Relaxed structures: ZrNAt

In ZrNAt, a fraction x of the At atoms was replaced by I. Every composition used one cell of 12 atoms with 4 of these sites, and the atoms and the lattice relaxed.

ZrNAt (Pmmn), relaxed in HSE06+D3 (VASP):
{"group": "Pmmn", "origin": 2, "cell": {"a": 3.772, "b": 4.096, "c": 9.917}, "sites": [["At", "2b", 0.25, 0.75, 0.3256], ["N", "2b", 0.25, 0.75, 0.9782], ["Zr", "2a", 0.25, 0.25, 0.9155]]}

Zr4N4At3I (Fmm2), relaxed in rev-vdW-DF2 (VASP):
{"group": "Fmm2", "cell": {"a": 7.574, "b": 8.241, "c": 19.302}, "sites": [["At", "4a", 0, 0, 0.9183], ["At", "8b", 0.25, 0.25, 0.0827], ["I", "4a", 0, 0, 0.4131], ["N", "4a", 0, 0, 0.2382], ["N", "4a", 0, 0, 0.7389], ["N", "8b", 0.25, 0.25, 0.2623], ["Zr", "8c", 0, 0.2499, 0.7069], ["Zr", "8d", 0.2498, 0, 0.2939]]}

Zr4N4At3I (Fmm2), relaxed in r2SCAN+D3(BJ) (VASP):
{"group": "Fmm2", "cell": {"a": 7.566, "b": 8.217, "c": 19.358}, "sites": [["At", "4a", 0, 0, 0.918], ["At", "8b", 0.25, 0.25, 0.083], ["I", "4a", 0, 0, 0.4128], ["N", "4a", 0, 0, 0.2386], ["N", "4a", 0, 0, 0.7392], ["N", "8b", 0.25, 0.25, 0.2619], ["Zr", "8c", 0, 0.2499, 0.7068], ["Zr", "8d", 0.2498, 0, 0.294]]}

Zr2N2AtI (C2/c), relaxed in rev-vdW-DF2 (VASP):
{"group": "C2/c", "cell": {"a": 7.547, "b": 19.189, "c": 5.586, "beta": 132.49}, "sites": [["At", "4e", 0, 0.3309, 0.25], ["I", "4e", 0, 0.164, 0.75], ["N", "4e", 0, 0.0125, 0.25], ["N", "4e", 0, 0.4882, 0.75], ["Zr", "8f", 0.2498, 0.044, 0.7501]]}

Zr2N2AtI (C2/c), relaxed in r2SCAN+D3(BJ) (VASP):
{"group": "C2/c", "cell": {"a": 7.539, "b": 19.25, "c": 5.573, "beta": 132.56}, "sites": [["At", "4e", 0, 0.1687, 0.75], ["I", "4e", 0, 0.3365, 0.25], ["N", "4e", 0, 0.0114, 0.25], ["N", "4e", 0, 0.488, 0.75], ["Zr", "8f", 0.2499, 0.4559, 0.2501]]}

Zr4N4AtI3 (Fmm2), relaxed in rev-vdW-DF2 (VASP):
{"group": "Fmm2", "cell": {"a": 7.517, "b": 8.23, "c": 19.052}, "sites": [["At", "4a", 0, 0, 0.5797], ["I", "4a", 0, 0, 0.0851], ["I", "8b", 0.25, 0.25, 0.4159], ["N", "4a", 0, 0, 0.2632], ["N", "4a", 0, 0, 0.7627], ["N", "8b", 0.25, 0.25, 0.238], ["Zr", "8c", 0, 0.2499, 0.7949], ["Zr", "8d", 0.2499, 0, 0.2059]]}

ZrNI (Pmmn), relaxed in HSE06+D3 (VASP):
{"group": "Pmmn", "origin": 2, "cell": {"a": 3.723, "b": 4.09, "c": 9.71}, "sites": [["I", "2b", 0.25, 0.75, 0.3247], ["N", "2b", 0.25, 0.75, 0.9763], ["Zr", "2a", 0.25, 0.25, 0.9121]]}

ZrNI (Pmmn), relaxed in rev-vdW-DF2 (VASP):
{"group": "Pmmn", "origin": 2, "cell": {"a": 3.745, "b": 4.113, "c": 9.452}, "sites": [["I", "2b", 0.25, 0.75, 0.3339], ["N", "2b", 0.25, 0.75, 0.9745], ["Zr", "2a", 0.25, 0.25, 0.9098]]}
